Relaxed structures from a DFT study of CH3C(CH3)CH3 adsorbed on N-terminated ε-TaN(10-11)

They can include metastable forms and reference structures, such as a clean host or a free molecule. Learned potentials proposed many of the starting structures, and made any amorphous part.

A slab (C4H9N48Ta48), relaxed in rev-vdW-DF2 with the first 56 atoms held:
109
Lattice="10.7408 0 0 0 10.4199 0 0 0 25" pbc="T T F"
N 3.712 1.023 6
N 9.083 3.628 6
N 3.712 6.233 6
N 9.083 8.838 6
Ta 5.541 0 6.553
Ta 0.17 2.605 6.553
Ta 5.541 5.21 6.553
Ta 0.17 7.815 6.553
Ta 2.224 0 6.961
N 7.594 0.559 6.961
Ta 7.594 2.605 6.961
N 2.224 3.164 6.961
Ta 2.224 5.21 6.961
N 7.594 5.769 6.961
Ta 7.594 7.815 6.961
N 2.224 8.374 6.961
Ta 9.648 0 7.369
Ta 4.277 2.605 7.369
Ta 9.648 5.21 7.369
Ta 4.277 7.815 7.369
N 0.735 1.023 7.922
N 6.106 3.628 7.922
N 0.735 6.233 7.922
N 6.106 8.838 7.922
N 5.292 1.023 8.447
N 10.662 3.628 8.447
N 5.292 6.233 8.447
N 10.662 8.838 8.447
Ta 7.12 0 9
Ta 1.75 2.605 9
Ta 7.12 5.21 9
Ta 1.75 7.815 9
Ta 3.803 0 9.408
N 9.174 0.559 9.408
Ta 9.174 2.605 9.408
N 3.803 3.164 9.408
Ta 3.803 5.21 9.408
N 9.174 5.769 9.408
Ta 9.174 7.815 9.408
N 3.803 8.374 9.408
Ta 0.486 0 9.816
Ta 5.857 2.605 9.816
Ta 0.486 5.21 9.816
Ta 5.857 7.815 9.816
N 2.315 1.023 10.369
N 7.685 3.628 10.369
N 2.315 6.233 10.369
N 7.685 8.838 10.369
N 6.872 1.023 10.894
N 1.501 3.628 10.894
N 6.872 6.233 10.894
N 1.501 8.838 10.894
Ta 8.7 0 11.447
Ta 3.33 2.605 11.447
Ta 8.7 5.21 11.447
Ta 3.33 7.815 11.447
Ta 0.019 2.591 11.845
Ta 5.39 5.196 11.85
N 5.371 8.375 11.845
N 0.023 0.551 11.859
N 5.384 3.156 11.852
N 0.008 5.755 11.853
Ta 0.022 7.796 11.852
Ta 5.383 10.417 11.853
Ta 7.44 2.606 12.261
Ta 2.063 5.202 12.261
Ta 7.432 7.812 12.267
Ta 2.09 10.418 12.283
N 3.894 1.029 12.812
N 9.275 3.624 12.791
N 3.903 6.231 12.79
N 9.272 8.834 12.796
N 8.419 1.004 13.321
N 3.044 3.606 13.322
N 8.41 6.205 13.336
N 3.053 8.806 13.436
Ta 10.353 0.022 13.924
Ta 4.981 2.606 13.92
Ta 10.342 5.215 13.931
Ta 4.994 7.787 13.906
Ta 1.474 7.776 14.248
Ta 6.881 10.409 14.245
N 1.595 0.623 14.269
Ta 1.496 2.616 14.262
N 7.007 3.193 14.311
Ta 6.873 5.194 14.273
N 1.63 5.767 14.319
N 6.997 8.393 14.327
Ta 9.096 2.628 14.594
Ta 3.728 5.228 14.586
Ta 9.099 7.838 14.595
Ta 3.676 0.08 14.763
N 5.428 0.98 15.126
N 0.003 8.78 15.142
N 10.736 3.575 15.163
N 5.371 6.188 15.157
H 4.334 9.054 16.047
H 1.126 9.862 16.919
C 3.136 0.343 16.963
H 1.143 1.201 17.13
C 3.872 9.467 17.08
C 1.675 0.27 17.386
H 3.371 2.464 17.403
H 3.256 8.604 17.373
H 4.897 1.561 17.455
C 3.826 1.501 17.686
H 4.803 9.512 17.664
H 1.607 0.152 18.485
H 3.703 1.382 18.78

A slab (C4H9N48Ta48), relaxed in rev-vdW-DF2 with the first 56 atoms held:
109
Lattice="10.7408 0 0 0 10.4199 0 0 0 25" pbc="T T F"
N 3.712 1.023 6
N 9.083 3.628 6
N 3.712 6.233 6
N 9.083 8.838 6
Ta 5.541 0 6.553
Ta 0.17 2.605 6.553
Ta 5.541 5.21 6.553
Ta 0.17 7.815 6.553
Ta 2.224 0 6.961
N 7.594 0.559 6.961
Ta 7.594 2.605 6.961
N 2.224 3.164 6.961
Ta 2.224 5.21 6.961
N 7.594 5.769 6.961
Ta 7.594 7.815 6.961
N 2.224 8.374 6.961
Ta 9.648 0 7.369
Ta 4.277 2.605 7.369
Ta 9.648 5.21 7.369
Ta 4.277 7.815 7.369
N 0.735 1.023 7.922
N 6.106 3.628 7.922
N 0.735 6.233 7.922
N 6.106 8.838 7.922
N 5.292 1.023 8.447
N 10.662 3.628 8.447
N 5.292 6.233 8.447
N 10.662 8.838 8.447
Ta 7.12 0 9
Ta 1.75 2.605 9
Ta 7.12 5.21 9
Ta 1.75 7.815 9
Ta 3.803 0 9.408
N 9.174 0.559 9.408
Ta 9.174 2.605 9.408
N 3.803 3.164 9.408
Ta 3.803 5.21 9.408
N 9.174 5.769 9.408
Ta 9.174 7.815 9.408
N 3.803 8.374 9.408
Ta 0.486 0 9.816
Ta 5.857 2.605 9.816
Ta 0.486 5.21 9.816
Ta 5.857 7.815 9.816
N 2.315 1.023 10.369
N 7.685 3.628 10.369
N 2.315 6.233 10.369
N 7.685 8.838 10.369
N 6.872 1.023 10.894
N 1.501 3.628 10.894
N 6.872 6.233 10.894
N 1.501 8.838 10.894
Ta 8.7 0 11.447
Ta 3.33 2.605 11.447
Ta 8.7 5.21 11.447
Ta 3.33 7.815 11.447
N 5.37 3.16 11.848
Ta 0.021 7.799 11.847
Ta 5.39 10.406 11.849
N 0.007 0.548 11.854
Ta 0.019 2.591 11.854
Ta 5.385 5.204 11.851
N 0.02 5.758 11.864
N 5.383 8.365 11.854
Ta 7.427 2.602 12.27
Ta 2.083 5.206 12.282
Ta 7.439 7.817 12.263
Ta 2.062 10.415 12.264
N 3.904 1.022 12.789
N 9.265 3.626 12.799
N 3.905 6.234 12.796
N 9.28 8.834 12.791
N 8.411 0.996 13.34
N 8.413 6.216 13.321
N 3.045 8.817 13.319
N 3.049 3.589 13.426
Ta 10.345 0.009 13.934
Ta 4.986 2.591 13.903
Ta 10.342 5.234 13.931
Ta 4.97 7.816 13.926
Ta 1.452 2.579 14.245
N 1.634 0.574 14.32
N 6.988 3.189 14.327
Ta 6.877 5.209 14.251
N 1.601 5.809 14.293
Ta 1.508 7.819 14.268
N 7.008 8.403 14.313
Ta 6.868 10.404 14.272
Ta 3.733 0.006 14.584
Ta 9.091 2.634 14.598
Ta 9.102 7.844 14.596
Ta 3.669 5.264 14.725
N 5.412 6.193 15.128
N 5.365 0.977 15.155
N 10.72 3.587 15.16
N 0.006 8.785 15.158
H 3.151 6.246 16.437
H 1.939 2.929 16.721
C 3.858 4.037 16.693
H 3.414 1.891 16.762
H 5.737 2.951 16.974
C 2.98 2.85 17.092
H 5.891 4.719 17.165
C 3.19 5.338 17.158
C 5.234 3.857 17.345
H 2.132 5.202 17.427
H 3.746 5.808 17.983
H 2.894 2.79 18.196
H 5.118 3.743 18.441

A slab (C4H9N48Ta48), relaxed in rev-vdW-DF2 with the first 56 atoms held:
109
Lattice="10.7408 0 0 0 10.4199 0 0 0 25" pbc="T T F"
N 3.712 1.023 6
N 9.083 3.628 6
N 3.712 6.233 6
N 9.083 8.838 6
Ta 5.541 0 6.553
Ta 0.17 2.605 6.553
Ta 5.541 5.21 6.553
Ta 0.17 7.815 6.553
Ta 2.224 0 6.961
N 7.594 0.559 6.961
Ta 7.594 2.605 6.961
N 2.224 3.164 6.961
Ta 2.224 5.21 6.961
N 7.594 5.769 6.961
Ta 7.594 7.815 6.961
N 2.224 8.374 6.961
Ta 9.648 0 7.369
Ta 4.277 2.605 7.369
Ta 9.648 5.21 7.369
Ta 4.277 7.815 7.369
N 0.735 1.023 7.922
N 6.106 3.628 7.922
N 0.735 6.233 7.922
N 6.106 8.838 7.922
N 5.292 1.023 8.447
N 10.662 3.628 8.447
N 5.292 6.233 8.447
N 10.662 8.838 8.447
Ta 7.12 0 9
Ta 1.75 2.605 9
Ta 7.12 5.21 9
Ta 1.75 7.815 9
Ta 3.803 0 9.408
N 9.174 0.559 9.408
Ta 9.174 2.605 9.408
N 3.803 3.164 9.408
Ta 3.803 5.21 9.408
N 9.174 5.769 9.408
Ta 9.174 7.815 9.408
N 3.803 8.374 9.408
Ta 0.486 0 9.816
Ta 5.857 2.605 9.816
Ta 0.486 5.21 9.816
Ta 5.857 7.815 9.816
N 2.315 1.023 10.369
N 7.685 3.628 10.369
N 2.315 6.233 10.369
N 7.685 8.838 10.369
N 6.872 1.023 10.894
N 1.501 3.628 10.894
N 6.872 6.233 10.894
N 1.501 8.838 10.894
Ta 8.7 0 11.447
Ta 3.33 2.605 11.447
Ta 8.7 5.21 11.447
Ta 3.33 7.815 11.447
Ta 0.018 2.593 11.846
Ta 5.389 5.194 11.849
N 5.373 8.373 11.849
N 0.022 0.553 11.861
N 5.383 3.156 11.853
N 0.008 5.759 11.854
Ta 0.025 7.801 11.853
Ta 5.379 10.417 11.852
Ta 2.092 0.001 12.283
Ta 7.437 2.6 12.263
Ta 2.064 5.206 12.266
Ta 7.433 7.811 12.264
N 3.895 1.04 12.789
N 9.273 3.625 12.793
N 3.902 6.227 12.792
N 9.27 8.832 12.793
N 8.418 0.997 13.332
N 3.039 3.602 13.329
N 8.41 6.205 13.34
N 3.055 8.806 13.405
Ta 10.361 0.03 13.929
Ta 4.975 2.601 13.92
Ta 10.35 5.224 13.934
Ta 4.997 7.818 13.919
Ta 6.854 10.411 14.246
N 1.619 0.618 14.282
Ta 1.487 2.611 14.262
N 7.002 3.186 14.312
Ta 6.858 5.195 14.265
N 1.638 5.785 14.326
Ta 1.462 7.791 14.261
N 7.005 8.4 14.323
Ta 9.098 2.632 14.593
Ta 3.735 5.221 14.588
Ta 9.095 7.839 14.588
Ta 3.715 10.395 14.771
N 5.387 0.975 15.131
N 10.717 8.805 15.143
N 10.733 3.587 15.159
N 5.369 6.185 15.158
H 1.718 8.306 16.759
C 3.16 9.986 16.923
H 1.118 0.387 16.961
H 3.433 7.798 16.994
H 2.392 1.608 17.242
C 2.679 8.559 17.25
C 2.1 0.559 17.429
H 5.264 9.527 17.441
H 4.818 0.81 17.694
C 4.447 10.197 17.756
H 2.475 8.467 18.338
H 1.971 0.454 18.525
H 4.23 9.972 18.82

A slab (C4H9N48Ta48), relaxed in rev-vdW-DF2 with the first 56 atoms held:
109
Lattice="10.7408 0 0 0 10.4199 0 0 0 25" pbc="T T F"
N 3.712 1.023 6
N 9.083 3.628 6
N 3.712 6.233 6
N 9.083 8.838 6
Ta 5.541 0 6.553
Ta 0.17 2.605 6.553
Ta 5.541 5.21 6.553
Ta 0.17 7.815 6.553
Ta 2.224 0 6.961
N 7.594 0.559 6.961
Ta 7.594 2.605 6.961
N 2.224 3.164 6.961
Ta 2.224 5.21 6.961
N 7.594 5.769 6.961
Ta 7.594 7.815 6.961
N 2.224 8.374 6.961
Ta 9.648 0 7.369
Ta 4.277 2.605 7.369
Ta 9.648 5.21 7.369
Ta 4.277 7.815 7.369
N 0.735 1.023 7.922
N 6.106 3.628 7.922
N 0.735 6.233 7.922
N 6.106 8.838 7.922
N 5.292 1.023 8.447
N 10.662 3.628 8.447
N 5.292 6.233 8.447
N 10.662 8.838 8.447
Ta 7.12 0 9
Ta 1.75 2.605 9
Ta 7.12 5.21 9
Ta 1.75 7.815 9
Ta 3.803 0 9.408
N 9.174 0.559 9.408
Ta 9.174 2.605 9.408
N 3.803 3.164 9.408
Ta 3.803 5.21 9.408
N 9.174 5.769 9.408
Ta 9.174 7.815 9.408
N 3.803 8.374 9.408
Ta 0.486 0 9.816
Ta 5.857 2.605 9.816
Ta 0.486 5.21 9.816
Ta 5.857 7.815 9.816
N 2.315 1.023 10.369
N 7.685 3.628 10.369
N 2.315 6.233 10.369
N 7.685 8.838 10.369
N 6.872 1.023 10.894
N 1.501 3.628 10.894
N 6.872 6.233 10.894
N 1.501 8.838 10.894
Ta 8.7 0 11.447
Ta 3.33 2.605 11.447
Ta 8.7 5.21 11.447
Ta 3.33 7.815 11.447
Ta 0.018 2.592 11.848
Ta 5.388 5.195 11.849
N 0.022 0.552 11.862
N 5.383 3.156 11.851
N 0.008 5.758 11.854
Ta 0.024 7.799 11.852
N 5.373 8.373 11.851
Ta 5.38 10.416 11.85
Ta 2.093 0.001 12.285
Ta 7.439 2.601 12.262
Ta 2.065 5.204 12.264
Ta 7.432 7.811 12.264
N 3.896 1.039 12.789
N 9.273 3.625 12.793
N 3.902 6.227 12.793
N 9.27 8.831 12.792
N 8.421 0.997 13.331
N 3.04 3.601 13.333
N 8.408 6.206 13.337
N 3.054 8.812 13.396
Ta 10.363 0.026 13.93
Ta 4.982 2.601 13.915
Ta 10.347 5.223 13.933
Ta 4.989 7.818 13.924
Ta 6.86 10.41 14.244
N 1.623 0.618 14.297
Ta 1.485 2.611 14.26
N 7.004 3.187 14.311
Ta 6.859 5.195 14.265
N 1.634 5.779 14.324
Ta 1.474 7.787 14.257
N 7 8.4 14.323
Ta 9.098 2.63 14.593
Ta 3.732 5.229 14.591
Ta 9.094 7.836 14.589
Ta 3.718 10.408 14.777
N 5.398 0.98 15.132
N 10.724 8.79 15.129
N 10.732 3.586 15.16
N 5.372 6.182 15.156
H 2.218 8.271 17.021
C 3.291 10.199 16.962
H 1.148 9.695 17.054
H 2.126 1.643 17.16
H 4.799 8.598 17.24
H 3.887 1.869 17.349
C 2.118 9.31 17.393
H 5.451 10.246 17.445
C 3.052 1.181 17.55
C 4.568 9.612 17.607
H 2.09 9.238 18.501
H 2.931 1.111 18.651
H 4.41 9.53 18.702

A slab (C4H9N48Ta48), relaxed in rev-vdW-DF2 with the first 56 atoms held:
109
Lattice="10.7408 0 0 0 10.4199 0 0 0 25" pbc="T T F"
N 3.712 1.023 6
N 9.083 3.628 6
N 3.712 6.233 6
N 9.083 8.838 6
Ta 5.541 0 6.553
Ta 0.17 2.605 6.553
Ta 5.541 5.21 6.553
Ta 0.17 7.815 6.553
Ta 2.224 0 6.961
N 7.594 0.559 6.961
Ta 7.594 2.605 6.961
N 2.224 3.164 6.961
Ta 2.224 5.21 6.961
N 7.594 5.769 6.961
Ta 7.594 7.815 6.961
N 2.224 8.374 6.961
Ta 9.648 0 7.369
Ta 4.277 2.605 7.369
Ta 9.648 5.21 7.369
Ta 4.277 7.815 7.369
N 0.735 1.023 7.922
N 6.106 3.628 7.922
N 0.735 6.233 7.922
N 6.106 8.838 7.922
N 5.292 1.023 8.447
N 10.662 3.628 8.447
N 5.292 6.233 8.447
N 10.662 8.838 8.447
Ta 7.12 0 9
Ta 1.75 2.605 9
Ta 7.12 5.21 9
Ta 1.75 7.815 9
Ta 3.803 0 9.408
N 9.174 0.559 9.408
Ta 9.174 2.605 9.408
N 3.803 3.164 9.408
Ta 3.803 5.21 9.408
N 9.174 5.769 9.408
Ta 9.174 7.815 9.408
N 3.803 8.374 9.408
Ta 0.486 0 9.816
Ta 5.857 2.605 9.816
Ta 0.486 5.21 9.816
Ta 5.857 7.815 9.816
N 2.315 1.023 10.369
N 7.685 3.628 10.369
N 2.315 6.233 10.369
N 7.685 8.838 10.369
N 6.872 1.023 10.894
N 1.501 3.628 10.894
N 6.872 6.233 10.894
N 1.501 8.838 10.894
Ta 8.7 0 11.447
Ta 3.33 2.605 11.447
Ta 8.7 5.21 11.447
Ta 3.33 7.815 11.447
Ta 0.018 7.802 11.848
Ta 5.388 10.405 11.849
N 0.008 0.548 11.854
Ta 0.024 2.589 11.852
N 5.373 3.163 11.851
Ta 5.38 5.207 11.85
N 0.022 5.762 11.862
N 5.383 8.366 11.851
Ta 7.432 2.601 12.264
Ta 2.093 5.21 12.285
Ta 7.439 7.811 12.262
Ta 2.065 10.414 12.264
N 3.902 1.018 12.793
N 9.27 3.621 12.792
N 3.896 6.249 12.789
N 9.273 8.835 12.793
N 8.408 0.996 13.337
N 8.421 6.207 13.331
N 3.04 8.811 13.333
N 3.054 3.602 13.396
Ta 10.347 0.013 13.932
Ta 4.989 2.608 13.924
Ta 10.363 5.235 13.93
Ta 4.982 7.811 13.915
Ta 6.86 5.2 14.244
N 1.634 0.569 14.324
Ta 1.475 2.577 14.258
N 7 3.19 14.323
N 1.623 5.828 14.297
Ta 1.485 7.821 14.26
N 7.004 8.397 14.311
Ta 6.86 10.405 14.266
Ta 3.731 0.019 14.591
Ta 9.094 2.626 14.589
Ta 9.098 7.84 14.593
Ta 3.718 5.198 14.777
N 10.725 3.58 15.129
N 5.399 6.189 15.132
N 5.372 0.972 15.156
N 10.732 8.796 15.16
H 2.209 3.072 17.03
C 3.289 4.994 16.963
H 1.145 4.5 17.054
H 4.789 3.386 17.246
H 2.136 6.866 17.156
H 3.897 7.082 17.346
C 2.112 4.113 17.397
H 5.451 5.031 17.443
C 3.058 6.4 17.547
C 4.564 4.403 17.609
H 2.083 4.048 18.505
H 2.936 6.333 18.648
H 4.407 4.326 18.705
